Relaxed structures from a DFT study of an adlayer of OH on Si-terminated NbSi2(10-12)

They can include metastable forms and reference structures, such as a clean host or a free molecule. Learned potentials proposed many of the starting structures, and made any amorphous part.

A slab (HNb27OSi60), relaxed in rev-vdW-DF2 with the first 45 atoms held:
89
Lattice="14.3393 0 0 -4.658 10.7008 0 0 0 25" pbc="T T F"
Si 10.837 1.617 6
Si 6.56 2.243 6.037
Si -0.275 5.184 6
Si 9.787 5.81 6.037
Si 2.952 8.751 6
Si -1.325 9.377 6.037
Si 13.782 0.504 6.487
Si 2.67 4.071 6.487
Si 5.897 7.638 6.487
Nb 8.364 0.541 6.881
Si 4.105 1.081 6.863
Nb 11.592 4.108 6.881
Si 7.332 4.648 6.863
Nb 0.479 7.674 6.881
Si 10.559 8.215 6.863
Nb 0.284 2.986 7.313
Nb 3.511 6.553 7.313
Nb 6.738 10.12 7.313
Nb 1.702 0.082 7.744
Nb 4.929 3.648 7.744
Nb 8.156 7.215 7.744
Si 9.119 3.031 7.763
Si -1.993 6.598 7.763
Si 1.234 10.165 7.763
Si 12.238 1.901 8.138
Si 1.126 5.468 8.138
Si 4.353 9.035 8.138
Si 6.803 2.023 8.588
Si 2.526 2.649 8.626
Si 10.03 5.59 8.588
Si 5.753 6.216 8.626
Si -1.082 9.157 8.588
Si 8.981 9.783 8.626
Si 9.748 0.911 9.076
Si -1.364 4.478 9.076
Si 1.863 8.045 9.076
Nb 4.331 0.947 9.47
Si 0.071 1.487 9.451
Nb 7.558 4.514 9.47
Si 3.298 5.054 9.451
Nb 10.785 8.081 9.47
Si 6.525 8.621 9.451
Nb 10.589 3.393 9.901
Nb -0.523 6.96 9.901
Nb 2.704 10.526 9.901
Nb 12.005 0.49 10.313
Si 5.084 3.425 10.319
Nb 0.893 4.063 10.315
Si 8.307 6.988 10.321
Nb 4.119 7.625 10.308
Si -2.806 10.563 10.317
Si 8.217 2.305 10.714
Si 11.449 5.858 10.71
Si 0.329 9.443 10.717
Si 12.837 3.066 11.194
Si 1.721 6.632 11.17
Si 9.194 9.571 11.239
Si 4.95 10.194 11.178
Si 2.725 2.438 11.256
Si 5.955 5.997 11.254
Si 5.705 1.329 11.699
Si 8.929 4.893 11.714
Si -2.167 8.463 11.694
Nb 0.312 1.382 12.033
Nb 3.54 4.949 12.031
Nb 6.769 8.511 12.034
Si 10.454 1.883 12.212
Si -0.651 5.475 12.212
Si 2.548 9.028 12.188
Nb 3.345 0.212 12.399
Nb 6.577 3.769 12.408
Nb 9.792 7.355 12.416
Nb 7.954 0.865 12.859
Nb 11.183 4.409 12.853
Si 4.377 7.362 12.94
Nb 0.083 8.018 12.896
Si 12.282 0.19 12.957
Si 1.163 3.785 12.957
Si 4.207 2.633 13.204
Si 7.428 6.204 13.209
Si -3.711 9.796 13.219
Si -2.313 6.758 13.55
Si 12.755 2.529 13.582
Si 8.908 3.278 13.597
Si 1.752 6.181 13.558
Si 4.927 9.727 13.576
Si 1.012 10.468 13.608
O -1.265 7.546 14.7
H -1.646 8.316 15.166

A slab (HNb27OSi60), relaxed in rev-vdW-DF2 with the first 45 atoms held:
89
Lattice="14.3393 0 0 -4.658 10.7008 0 0 0 25" pbc="T T F"
Si 10.837 1.617 6
Si 6.56 2.243 6.037
Si -0.275 5.184 6
Si 9.787 5.81 6.037
Si 2.952 8.751 6
Si -1.325 9.377 6.037
Si 13.782 0.504 6.487
Si 2.67 4.071 6.487
Si 5.897 7.638 6.487
Nb 8.364 0.541 6.881
Si 4.105 1.081 6.863
Nb 11.592 4.108 6.881
Si 7.332 4.648 6.863
Nb 0.479 7.674 6.881
Si 10.559 8.215 6.863
Nb 0.284 2.986 7.313
Nb 3.511 6.553 7.313
Nb 6.738 10.12 7.313
Nb 1.702 0.082 7.744
Nb 4.929 3.648 7.744
Nb 8.156 7.215 7.744
Si 9.119 3.031 7.763
Si -1.993 6.598 7.763
Si 1.234 10.165 7.763
Si 12.238 1.901 8.138
Si 1.126 5.468 8.138
Si 4.353 9.035 8.138
Si 6.803 2.023 8.588
Si 2.526 2.649 8.626
Si 10.03 5.59 8.588
Si 5.753 6.216 8.626
Si -1.082 9.157 8.588
Si 8.981 9.783 8.626
Si 9.748 0.911 9.076
Si -1.364 4.478 9.076
Si 1.863 8.045 9.076
Nb 4.331 0.947 9.47
Si 0.071 1.487 9.451
Nb 7.558 4.514 9.47
Si 3.298 5.054 9.451
Nb 10.785 8.081 9.47
Si 6.525 8.621 9.451
Nb 10.589 3.393 9.901
Nb -0.523 6.96 9.901
Nb 2.704 10.526 9.901
Nb 12.003 0.491 10.309
Si 5.08 3.427 10.318
Nb 0.891 4.058 10.312
Si 8.312 6.991 10.319
Nb 4.12 7.63 10.319
Si -2.806 10.553 10.321
Si 8.213 2.309 10.716
Si 11.444 5.872 10.713
Si 0.334 9.425 10.708
Si 2.734 2.436 11.231
Si 12.836 3.062 11.179
Si 1.726 6.634 11.194
Si 4.95 10.206 11.173
Si 5.955 6.002 11.252
Si 9.182 9.563 11.253
Si 5.718 1.328 11.713
Si 8.932 4.895 11.701
Si -2.184 8.46 11.716
Nb 0.313 1.376 12.034
Nb 3.537 4.946 12.034
Nb 6.767 8.515 12.031
Si 10.435 1.895 12.185
Si -0.659 5.449 12.209
Si 2.576 9.032 12.186
Nb 3.332 0.221 12.415
Nb 6.572 3.779 12.4
Nb 9.803 7.336 12.408
Si 12.262 0.221 12.941
Nb 7.973 0.876 12.899
Nb 11.182 4.432 12.858
Nb 0.072 7.976 12.855
Si 1.17 3.75 12.956
Si 4.4 7.335 12.959
Si 4.152 2.661 13.214
Si 7.43 6.2 13.205
Si -3.687 9.77 13.21
Si 12.803 2.583 13.575
Si 8.897 3.324 13.604
Si 1.628 6.081 13.581
Si -2.205 6.843 13.596
Si 4.954 9.715 13.554
Si 0.909 10.312 13.551
O 6.591 0.451 14.688
H 2.312 10.631 15.419

A slab (HNb27OSi60), relaxed in rev-vdW-DF2 with the first 45 atoms held:
89
Lattice="14.3393 0 0 -4.658 10.7008 0 0 0 25" pbc="T T F"
Si 10.837 1.617 6
Si 6.56 2.243 6.037
Si -0.275 5.184 6
Si 9.787 5.81 6.037
Si 2.952 8.751 6
Si -1.325 9.377 6.037
Si 13.782 0.504 6.487
Si 2.67 4.071 6.487
Si 5.897 7.638 6.487
Nb 8.364 0.541 6.881
Si 4.105 1.081 6.863
Nb 11.592 4.108 6.881
Si 7.332 4.648 6.863
Nb 0.479 7.674 6.881
Si 10.559 8.215 6.863
Nb 0.284 2.986 7.313
Nb 3.511 6.553 7.313
Nb 6.738 10.12 7.313
Nb 1.702 0.082 7.744
Nb 4.929 3.648 7.744
Nb 8.156 7.215 7.744
Si 9.119 3.031 7.763
Si -1.993 6.598 7.763
Si 1.234 10.165 7.763
Si 12.238 1.901 8.138
Si 1.126 5.468 8.138
Si 4.353 9.035 8.138
Si 6.803 2.023 8.588
Si 2.526 2.649 8.626
Si 10.03 5.59 8.588
Si 5.753 6.216 8.626
Si -1.082 9.157 8.588
Si 8.981 9.783 8.626
Si 9.748 0.911 9.076
Si -1.364 4.478 9.076
Si 1.863 8.045 9.076
Nb 4.331 0.947 9.47
Si 0.071 1.487 9.451
Nb 7.558 4.514 9.47
Si 3.298 5.054 9.451
Nb 10.785 8.081 9.47
Si 6.525 8.621 9.451
Nb 10.589 3.393 9.901
Nb -0.523 6.96 9.901
Nb 2.704 10.526 9.901
Nb 12.008 0.495 10.306
Si 5.084 3.427 10.32
Nb 0.893 4.062 10.306
Si 8.315 6.993 10.335
Nb 4.121 7.628 10.312
Si -2.781 10.565 10.322
Si 8.221 2.306 10.708
Si 11.451 5.872 10.706
Si 0.338 9.435 10.711
Si 12.829 3.071 11.171
Si 5.958 6 11.235
Si 1.727 6.64 11.181
Si 9.167 9.548 11.248
Si 4.946 10.214 11.186
Si 2.73 2.429 11.25
Si 5.708 1.337 11.71
Si 8.934 4.912 11.704
Si -2.198 8.443 11.758
Nb 0.294 1.4 12.026
Nb 3.539 4.948 12.035
Nb 6.75 8.524 12.033
Si 10.453 1.902 12.224
Si -0.625 5.452 12.18
Si 2.584 9.035 12.211
Nb 3.373 0.201 12.417
Nb 6.583 3.782 12.402
Nb 9.811 7.332 12.451
Si 12.249 0.238 12.932
Nb 7.964 0.894 12.865
Si 1.164 3.796 12.947
Nb 11.193 4.45 12.859
Nb 0.084 8.02 12.871
Si 4.397 7.348 12.952
Si 4.187 2.637 13.214
Si 7.375 6.215 13.219
Si -3.643 9.902 13.156
Si 12.83 2.625 13.575
Si 8.917 3.308 13.602
Si 1.703 6.165 13.579
Si -2.115 6.758 13.595
Si 4.879 9.708 13.579
Si 1.043 10.428 13.592
O 10.018 8.765 14.301
H 9.148 9.03 14.665

A slab (HNb27OSi60), relaxed in rev-vdW-DF2 with the first 45 atoms held:
89
Lattice="14.3393 0 0 -4.658 10.7008 0 0 0 25" pbc="T T F"
Si 10.837 1.617 6
Si 6.56 2.243 6.037
Si -0.275 5.184 6
Si 9.787 5.81 6.037
Si 2.952 8.751 6
Si -1.325 9.377 6.037
Si 13.782 0.504 6.487
Si 2.67 4.071 6.487
Si 5.897 7.638 6.487
Nb 8.364 0.541 6.881
Si 4.105 1.081 6.863
Nb 11.592 4.108 6.881
Si 7.332 4.648 6.863
Nb 0.479 7.674 6.881
Si 10.559 8.215 6.863
Nb 0.284 2.986 7.313
Nb 3.511 6.553 7.313
Nb 6.738 10.12 7.313
Nb 1.702 0.082 7.744
Nb 4.929 3.648 7.744
Nb 8.156 7.215 7.744
Si 9.119 3.031 7.763
Si -1.993 6.598 7.763
Si 1.234 10.165 7.763
Si 12.238 1.901 8.138
Si 1.126 5.468 8.138
Si 4.353 9.035 8.138
Si 6.803 2.023 8.588
Si 2.526 2.649 8.626
Si 10.03 5.59 8.588
Si 5.753 6.216 8.626
Si -1.082 9.157 8.588
Si 8.981 9.783 8.626
Si 9.748 0.911 9.076
Si -1.364 4.478 9.076
Si 1.863 8.045 9.076
Nb 4.331 0.947 9.47
Si 0.071 1.487 9.451
Nb 7.558 4.514 9.47
Si 3.298 5.054 9.451
Nb 10.785 8.081 9.47
Si 6.525 8.621 9.451
Nb 10.589 3.393 9.901
Nb -0.523 6.96 9.901
Nb 2.704 10.526 9.901
Nb 12.006 0.493 10.306
Si 5.089 3.427 10.337
Nb 0.895 4.061 10.311
Si 8.328 6.999 10.323
Nb 4.126 7.629 10.305
Si -2.801 10.561 10.319
Si 8.222 2.303 10.706
Si 11.452 5.868 10.711
Si 0.335 9.439 10.707
Si 2.73 2.433 11.237
Si 12.841 3.074 11.181
Si 1.719 6.643 11.183
Si 4.943 10.204 11.173
Si 5.94 5.984 11.273
Si 9.185 9.564 11.251
Si 5.71 1.345 11.7
Si 8.922 4.874 11.739
Si -2.175 8.471 11.708
Nb 0.313 1.381 12.036
Nb 3.521 4.955 12.032
Nb 6.749 8.538 12.024
Si 10.492 1.882 12.181
Si -0.641 5.467 12.213
Si 2.567 9.038 12.215
Nb 3.357 0.214 12.4
Nb 9.829 7.335 12.415
Nb 6.59 3.763 12.457
Si 12.283 0.227 12.95
Nb 7.965 0.879 12.859
Nb 11.198 4.454 12.871
Si 4.346 7.37 12.934
Nb 0.08 8.026 12.865
Si 1.169 3.79 12.951
Si 4.153 2.644 13.216
Si 7.489 6.34 13.155
Si -3.695 9.77 13.214
Si 12.819 2.602 13.579
Si 9.001 3.183 13.581
Si 1.675 6.159 13.579
Si -2.183 6.864 13.593
Si 4.934 9.744 13.577
Si 1.031 10.44 13.599
O 6.764 5.245 14.303
H 7.327 4.95 15.046

A slab (HNb27OSi60), relaxed in rev-vdW-DF2 with the first 45 atoms held:
89
Lattice="14.3393 0 0 -4.658 10.7008 0 0 0 25" pbc="T T F"
Si 10.837 1.617 6
Si 6.56 2.243 6.037
Si -0.275 5.184 6
Si 9.787 5.81 6.037
Si 2.952 8.751 6
Si -1.325 9.377 6.037
Si 13.782 0.504 6.487
Si 2.67 4.071 6.487
Si 5.897 7.638 6.487
Nb 8.364 0.541 6.881
Si 4.105 1.081 6.863
Nb 11.592 4.108 6.881
Si 7.332 4.648 6.863
Nb 0.479 7.674 6.881
Si 10.559 8.215 6.863
Nb 0.284 2.986 7.313
Nb 3.511 6.553 7.313
Nb 6.738 10.12 7.313
Nb 1.702 0.082 7.744
Nb 4.929 3.648 7.744
Nb 8.156 7.215 7.744
Si 9.119 3.031 7.763
Si -1.993 6.598 7.763
Si 1.234 10.165 7.763
Si 12.238 1.901 8.138
Si 1.126 5.468 8.138
Si 4.353 9.035 8.138
Si 6.803 2.023 8.588
Si 2.526 2.649 8.626
Si 10.03 5.59 8.588
Si 5.753 6.216 8.626
Si -1.082 9.157 8.588
Si 8.981 9.783 8.626
Si 9.748 0.911 9.076
Si -1.364 4.478 9.076
Si 1.863 8.045 9.076
Nb 4.331 0.947 9.47
Si 0.071 1.487 9.451
Nb 7.558 4.514 9.47
Si 3.298 5.054 9.451
Nb 10.785 8.081 9.47
Si 6.525 8.621 9.451
Nb 10.589 3.393 9.901
Nb -0.523 6.96 9.901
Nb 2.704 10.526 9.901
Nb 12.008 0.493 10.311
Si 5.074 3.416 10.322
Nb 0.891 4.062 10.306
Si 8.318 6.989 10.323
Si -2.809 10.553 10.322
Nb 4.13 7.63 10.367
Si 8.214 2.308 10.714
Si 11.443 5.873 10.712
Si 0.311 9.444 10.713
Si 2.719 2.424 11.241
Si 12.837 3.067 11.173
Si 6.013 5.964 11.15
Si 1.741 6.659 11.215
Si 4.975 10.268 11.201
Si 9.188 9.562 11.251
Si 5.692 1.33 11.717
Si 8.938 4.888 11.7
Si -2.189 8.46 11.716
Nb 0.304 1.379 12.033
Nb 3.526 4.929 12.04
Nb 6.768 8.509 12.032
Si 10.466 1.907 12.194
Si -0.654 5.468 12.204
Si 2.499 9.034 12.171
Nb 3.338 0.205 12.405
Nb 6.571 3.768 12.409
Nb 9.798 7.335 12.416
Nb 7.951 0.903 12.875
Si 1.145 3.765 12.941
Nb 11.191 4.453 12.866
Nb 0.062 8.014 12.875
Si 12.292 0.218 12.951
Si 4.752 6.981 13.081
Si 4.172 2.626 13.209
Si 7.387 6.202 13.23
Si -3.698 9.764 13.222
Si 4.608 9.293 13.357
Si 12.833 2.618 13.566
Si 8.916 3.305 13.595
Si 1.602 6.091 13.589
Si -2.212 6.858 13.604
Si 0.988 10.433 13.597
O 4.387 10.446 14.633
H 9.865 0.167 14.961

A slab (H3Nb27O3Si60), relaxed in rev-vdW-DF2 with the first 45 atoms held:
93
Lattice="14.3393 0 0 -4.658 10.7008 0 0 0 25" pbc="T T F"
Si 10.837 1.617 6
Si 6.56 2.243 6.037
Si -0.275 5.184 6
Si 9.787 5.81 6.037
Si 2.952 8.751 6
Si -1.325 9.377 6.037
Si 13.782 0.504 6.487
Si 2.67 4.071 6.487
Si 5.897 7.638 6.487
Nb 8.364 0.541 6.881
Si 4.105 1.081 6.863
Nb 11.592 4.108 6.881
Si 7.332 4.648 6.863
Nb 0.479 7.674 6.881
Si 10.559 8.215 6.863
Nb 0.284 2.986 7.313
Nb 3.511 6.553 7.313
Nb 6.738 10.12 7.313
Nb 1.702 0.082 7.744
Nb 4.929 3.648 7.744
Nb 8.156 7.215 7.744
Si 9.119 3.031 7.763
Si -1.993 6.598 7.763
Si 1.234 10.165 7.763
Si 12.238 1.901 8.138
Si 1.126 5.468 8.138
Si 4.353 9.035 8.138
Si 6.803 2.023 8.588
Si 2.526 2.649 8.626
Si 10.03 5.59 8.588
Si 5.753 6.216 8.626
Si -1.082 9.157 8.588
Si 8.981 9.783 8.626
Si 9.748 0.911 9.076
Si -1.364 4.478 9.076
Si 1.863 8.045 9.076
Nb 4.331 0.947 9.47
Si 0.071 1.487 9.451
Nb 7.558 4.514 9.47
Si 3.298 5.054 9.451
Nb 10.785 8.081 9.47
Si 6.525 8.621 9.451
Nb 10.589 3.393 9.901
Nb -0.523 6.96 9.901
Nb 2.704 10.526 9.901
Nb 12.005 0.493 10.316
Si 5.079 3.426 10.31
Nb 0.892 4.06 10.316
Si 8.306 6.993 10.31
Nb 4.12 7.627 10.316
Si -2.806 10.56 10.31
Si 8.214 2.296 10.717
Si 11.442 5.863 10.717
Si 0.33 9.43 10.717
Si 2.739 2.447 11.241
Si 12.834 3.054 11.172
Si 5.966 6.014 11.24
Si 1.722 6.621 11.172
Si 9.194 9.582 11.241
Si 4.949 10.188 11.172
Si 5.706 1.336 11.696
Si 8.934 4.902 11.696
Si -2.179 8.47 11.697
Nb 0.323 1.382 12.031
Nb 3.55 4.949 12.031
Nb 6.777 8.516 12.031
Si 10.422 1.882 12.191
Si -0.691 5.449 12.19
Si 2.536 9.016 12.19
Nb 3.325 0.229 12.399
Nb 6.551 3.796 12.399
Nb 9.779 7.363 12.399
Nb 7.948 0.834 12.874
Nb 11.175 4.402 12.873
Nb 0.063 7.968 12.874
Si 12.287 0.195 12.961
Si 1.176 3.762 12.961
Si 4.403 7.329 12.961
Si 4.171 2.66 13.225
Si 7.398 6.227 13.224
Si -3.715 9.793 13.225
Si 8.793 3.199 13.542
Si -2.319 6.766 13.542
Si 0.908 10.333 13.543
Si 12.828 2.554 13.556
Si 1.717 6.122 13.556
Si 4.944 9.689 13.556
O 6.587 0.424 14.714
O 9.815 3.991 14.714
O -1.296 7.556 14.714
H 6.203 1.228 15.117
H 9.431 4.796 15.113
H -1.68 8.36 15.118

A slab (H3Nb27O3Si60), relaxed in rev-vdW-DF2 with the first 45 atoms held:
93
Lattice="14.3393 0 0 -4.658 10.7008 0 0 0 25" pbc="T T F"
Si 10.837 1.617 6
Si 6.56 2.243 6.037
Si -0.275 5.184 6
Si 9.787 5.81 6.037
Si 2.952 8.751 6
Si -1.325 9.377 6.037
Si 13.782 0.504 6.487
Si 2.67 4.071 6.487
Si 5.897 7.638 6.487
Nb 8.364 0.541 6.881
Si 4.105 1.081 6.863
Nb 11.592 4.108 6.881
Si 7.332 4.648 6.863
Nb 0.479 7.674 6.881
Si 10.559 8.215 6.863
Nb 0.284 2.986 7.313
Nb 3.511 6.553 7.313
Nb 6.738 10.12 7.313
Nb 1.702 0.082 7.744
Nb 4.929 3.648 7.744
Nb 8.156 7.215 7.744
Si 9.119 3.031 7.763
Si -1.993 6.598 7.763
Si 1.234 10.165 7.763
Si 12.238 1.901 8.138
Si 1.126 5.468 8.138
Si 4.353 9.035 8.138
Si 6.803 2.023 8.588
Si 2.526 2.649 8.626
Si 10.03 5.59 8.588
Si 5.753 6.216 8.626
Si -1.082 9.157 8.588
Si 8.981 9.783 8.626
Si 9.748 0.911 9.076
Si -1.364 4.478 9.076
Si 1.863 8.045 9.076
Nb 4.331 0.947 9.47
Si 0.071 1.487 9.451
Nb 7.558 4.514 9.47
Si 3.298 5.054 9.451
Nb 10.785 8.081 9.47
Si 6.525 8.621 9.451
Nb 10.589 3.393 9.901
Nb -0.523 6.96 9.901
Nb 2.704 10.526 9.901
Nb 12.004 0.495 10.321
Si 5.077 3.424 10.31
Nb 0.891 4.06 10.317
Si 8.307 6.991 10.311
Nb 4.117 7.627 10.316
Si -2.807 10.559 10.31
Si 8.211 2.296 10.717
Si 11.442 5.865 10.717
Si 0.328 9.43 10.717
Si 2.739 2.446 11.241
Si 12.835 3.061 11.174
Si 5.961 6.012 11.229
Si 1.721 6.622 11.172
Si 9.196 9.578 11.235
Si 4.95 10.191 11.175
Si 5.705 1.335 11.699
Si 8.933 4.902 11.716
Si -2.179 8.468 11.698
Nb 0.324 1.382 12.031
Nb 3.548 4.947 12.03
Nb 6.774 8.512 12.032
Si 10.42 1.875 12.166
Si -0.692 5.45 12.187
Si 2.534 9.015 12.187
Nb 3.324 0.228 12.4
Nb 6.548 3.796 12.4
Nb 9.78 7.362 12.399
Nb 7.948 0.833 12.876
Nb 11.178 4.394 12.872
Nb 0.062 7.967 12.875
Si 12.304 0.168 12.969
Si 1.176 3.756 12.963
Si 4.402 7.313 12.962
Si 4.171 2.66 13.225
Si 7.373 6.225 13.217
Si -3.719 9.795 13.225
Si 12.79 2.509 13.548
Si 8.795 3.185 13.543
Si -2.318 6.76 13.542
Si 0.906 10.33 13.542
Si 1.71 6.113 13.554
Si 4.917 9.659 13.554
O 6.582 0.423 14.717
O 9.797 4.018 14.707
O -1.297 7.554 14.714
H 6.194 1.232 15.108
H -1.682 8.354 15.123
H 10.188 3.476 15.416

A slab (H3Nb27O3Si60), relaxed in rev-vdW-DF2 with the first 45 atoms held:
93
Lattice="14.3393 0 0 -4.658 10.7008 0 0 0 25" pbc="T T F"
Si 10.837 1.617 6
Si 6.56 2.243 6.037
Si -0.275 5.184 6
Si 9.787 5.81 6.037
Si 2.952 8.751 6
Si -1.325 9.377 6.037
Si 13.782 0.504 6.487
Si 2.67 4.071 6.487
Si 5.897 7.638 6.487
Nb 8.364 0.541 6.881
Si 4.105 1.081 6.863
Nb 11.592 4.108 6.881
Si 7.332 4.648 6.863
Nb 0.479 7.674 6.881
Si 10.559 8.215 6.863
Nb 0.284 2.986 7.313
Nb 3.511 6.553 7.313
Nb 6.738 10.12 7.313
Nb 1.702 0.082 7.744
Nb 4.929 3.648 7.744
Nb 8.156 7.215 7.744
Si 9.119 3.031 7.763
Si -1.993 6.598 7.763
Si 1.234 10.165 7.763
Si 12.238 1.901 8.138
Si 1.126 5.468 8.138
Si 4.353 9.035 8.138
Si 6.803 2.023 8.588
Si 2.526 2.649 8.626
Si 10.03 5.59 8.588
Si 5.753 6.216 8.626
Si -1.082 9.157 8.588
Si 8.981 9.783 8.626
Si 9.748 0.911 9.076
Si -1.364 4.478 9.076
Si 1.863 8.045 9.076
Nb 4.331 0.947 9.47
Si 0.071 1.487 9.451
Nb 7.558 4.514 9.47
Si 3.298 5.054 9.451
Nb 10.785 8.081 9.47
Si 6.525 8.621 9.451
Nb 10.589 3.393 9.901
Nb -0.523 6.96 9.901
Nb 2.704 10.526 9.901
Nb 12.003 0.494 10.321
Si 5.078 3.422 10.311
Nb 0.889 4.06 10.315
Si 8.306 6.99 10.311
Nb 4.117 7.629 10.321
Si -2.808 10.557 10.311
Si 8.212 2.297 10.716
Si 11.441 5.864 10.716
Si 0.325 9.429 10.716
Si 2.734 2.443 11.23
Si 12.834 3.061 11.174
Si 5.964 6.008 11.224
Si 1.722 6.625 11.175
Si 9.196 9.577 11.236
Si 4.951 10.198 11.177
Si 5.705 1.334 11.718
Si 8.932 4.901 11.716
Si -2.18 8.467 11.699
Nb 0.321 1.38 12.03
Nb 3.545 4.943 12.031
Nb 6.774 8.512 12.032
Si 10.42 1.877 12.164
Si -0.693 5.449 12.184
Si 2.533 9.008 12.163
Nb 3.32 0.228 12.401
Nb 6.548 3.795 12.399
Nb 9.779 7.362 12.399
Nb 7.953 0.827 12.875
Nb 11.178 4.394 12.872
Nb 0.063 7.966 12.876
Si 12.302 0.168 12.967
Si 1.175 3.745 12.961
Si 4.418 7.289 12.969
Si 4.146 2.658 13.218
Si 7.368 6.226 13.217
Si -3.718 9.795 13.225
Si 12.79 2.508 13.547
Si 8.796 3.181 13.544
Si -2.32 6.76 13.542
Si 4.885 9.62 13.546
Si 0.907 10.317 13.543
Si 1.69 6.09 13.553
O 6.569 0.44 14.712
O 9.796 4.021 14.705
O -1.303 7.556 14.716
H -1.692 8.364 15.107
H 10.189 3.484 15.416
H 2.309 10.582 15.404

A slab (H3Nb27O3Si60), relaxed in rev-vdW-DF2 with the first 45 atoms held:
93
Lattice="14.3393 0 0 -4.658 10.7008 0 0 0 25" pbc="T T F"
Si 10.837 1.617 6
Si 6.56 2.243 6.037
Si -0.275 5.184 6
Si 9.787 5.81 6.037
Si 2.952 8.751 6
Si -1.325 9.377 6.037
Si 13.782 0.504 6.487
Si 2.67 4.071 6.487
Si 5.897 7.638 6.487
Nb 8.364 0.541 6.881
Si 4.105 1.081 6.863
Nb 11.592 4.108 6.881
Si 7.332 4.648 6.863
Nb 0.479 7.674 6.881
Si 10.559 8.215 6.863
Nb 0.284 2.986 7.313
Nb 3.511 6.553 7.313
Nb 6.738 10.12 7.313
Nb 1.702 0.082 7.744
Nb 4.929 3.648 7.744
Nb 8.156 7.215 7.744
Si 9.119 3.031 7.763
Si -1.993 6.598 7.763
Si 1.234 10.165 7.763
Si 12.238 1.901 8.138
Si 1.126 5.468 8.138
Si 4.353 9.035 8.138
Si 6.803 2.023 8.588
Si 2.526 2.649 8.626
Si 10.03 5.59 8.588
Si 5.753 6.216 8.626
Si -1.082 9.157 8.588
Si 8.981 9.783 8.626
Si 9.748 0.911 9.076
Si -1.364 4.478 9.076
Si 1.863 8.045 9.076
Nb 4.331 0.947 9.47
Si 0.071 1.487 9.451
Nb 7.558 4.514 9.47
Si 3.298 5.054 9.451
Nb 10.785 8.081 9.47
Si 6.525 8.621 9.451
Nb 10.589 3.393 9.901
Nb -0.523 6.96 9.901
Nb 2.704 10.526 9.901
Nb 12.005 0.496 10.323
Si 5.099 3.427 10.318
Nb 0.894 4.063 10.31
Si 8.304 6.996 10.311
Nb 4.118 7.626 10.307
Si -2.798 10.564 10.324
Si 8.222 2.29 10.708
Si 11.443 5.864 10.713
Si 0.328 9.446 10.711
Si 2.717 2.426 11.244
Si 12.831 3.071 11.179
Si 5.971 6.004 11.238
Si 1.715 6.627 11.157
Si 9.199 9.581 11.219
Si 4.956 10.197 11.186
Si 8.937 4.91 11.703
Si -2.173 8.482 11.687
Si 5.677 1.313 11.755
Nb 0.31 1.39 12.026
Nb 3.527 4.962 12.025
Nb 6.772 8.512 12.036
Si 10.453 1.893 12.202
Si -0.692 5.463 12.202
Si 2.56 9 12.152
Nb 3.34 0.211 12.429
Nb 6.577 3.782 12.421
Nb 9.782 7.373 12.398
Nb 7.945 0.835 12.851
Si 1.131 3.802 12.939
Nb 11.184 4.417 12.877
Si 4.402 7.332 12.949
Nb 0.068 8.005 12.881
Si 12.324 0.167 12.978
Si 4.236 2.757 13.161
Si 7.385 6.223 13.233
Si -3.776 9.806 13.241
Si 8.824 3.188 13.529
Si -2.321 6.782 13.547
Si 12.782 2.52 13.557
Si 1.764 6.2 13.554
Si 4.872 9.662 13.579
Si 1.087 10.346 13.594
O 3.523 1.641 14.31
H 2.629 1.922 14.604
O 9.835 3.955 14.72
O -1.289 7.588 14.703
H -1.671 8.387 15.115
H 9.44 4.726 15.171

A slab (H6Nb27O6Si60), relaxed in rev-vdW-DF2 with the first 45 atoms held:
99
Lattice="14.3393 0 0 -4.658 10.7008 0 0 0 25" pbc="T T F"
Si 10.837 1.617 6
Si 6.56 2.243 6.037
Si -0.275 5.184 6
Si 9.787 5.81 6.037
Si 2.952 8.751 6
Si -1.325 9.377 6.037
Si 13.782 0.504 6.487
Si 2.67 4.071 6.487
Si 5.897 7.638 6.487
Nb 8.364 0.541 6.881
Si 4.105 1.081 6.863
Nb 11.592 4.108 6.881
Si 7.332 4.648 6.863
Nb 0.479 7.674 6.881
Si 10.559 8.215 6.863
Nb 0.284 2.986 7.313
Nb 3.511 6.553 7.313
Nb 6.738 10.12 7.313
Nb 1.702 0.082 7.744
Nb 4.929 3.648 7.744
Nb 8.156 7.215 7.744
Si 9.119 3.031 7.763
Si -1.993 6.598 7.763
Si 1.234 10.165 7.763
Si 12.238 1.901 8.138
Si 1.126 5.468 8.138
Si 4.353 9.035 8.138
Si 6.803 2.023 8.588
Si 2.526 2.649 8.626
Si 10.03 5.59 8.588
Si 5.753 6.216 8.626
Si -1.082 9.157 8.588
Si 8.981 9.783 8.626
Si 9.748 0.911 9.076
Si -1.364 4.478 9.076
Si 1.863 8.045 9.076
Nb 4.331 0.947 9.47
Si 0.071 1.487 9.451
Nb 7.558 4.514 9.47
Si 3.298 5.054 9.451
Nb 10.785 8.081 9.47
Si 6.525 8.621 9.451
Nb 10.589 3.393 9.901
Nb -0.523 6.96 9.901
Nb 2.704 10.526 9.901
Nb 12.001 0.498 10.311
Si 5.096 3.435 10.32
Nb 0.889 4.065 10.311
Si 8.323 7.002 10.32
Nb 4.116 7.632 10.311
Si -2.79 10.569 10.32
Si 8.22 2.296 10.703
Si 11.447 5.863 10.703
Si 0.335 9.43 10.703
Si 2.717 2.431 11.221
Si 12.829 3.079 11.176
Si 5.944 5.998 11.221
Si 1.717 6.646 11.176
Si 9.171 9.565 11.221
Si 4.944 10.213 11.176
Si 5.704 1.342 11.742
Si 8.931 4.909 11.742
Si -2.181 8.476 11.742
Nb 0.289 1.396 12.01
Nb 3.516 4.963 12.01
Nb 6.743 8.53 12.01
Si 10.438 1.87 12.142
Si -0.675 5.437 12.141
Si 2.552 9.004 12.141
Nb 3.341 0.23 12.428
Nb 6.568 3.796 12.428
Nb 9.795 7.363 12.428
Nb 7.958 0.832 12.863
Nb 11.185 4.399 12.863
Nb 0.073 7.966 12.863
Si 12.248 0.177 12.958
Si 1.135 3.744 12.958
Si 4.362 7.311 12.958
Si 4.195 2.778 13.16
Si 7.422 6.345 13.16
Si -3.691 9.912 13.161
Si 8.869 3.134 13.507
Si -2.243 6.701 13.507
Si 0.984 10.268 13.507
Si 12.747 2.473 13.563
Si 1.636 6.04 13.563
Si 4.862 9.607 13.563
O 3.516 1.651 14.324
O 6.745 5.217 14.325
O 9.971 8.785 14.325
H 2.605 1.902 14.592
H 5.833 5.468 14.593
H 9.06 9.037 14.595
O 6.554 0.434 14.712
O 9.78 4 14.713
O -1.331 7.568 14.712
H 10.184 3.456 15.413
H -0.926 7.023 15.41
H 2.3 10.59 15.411
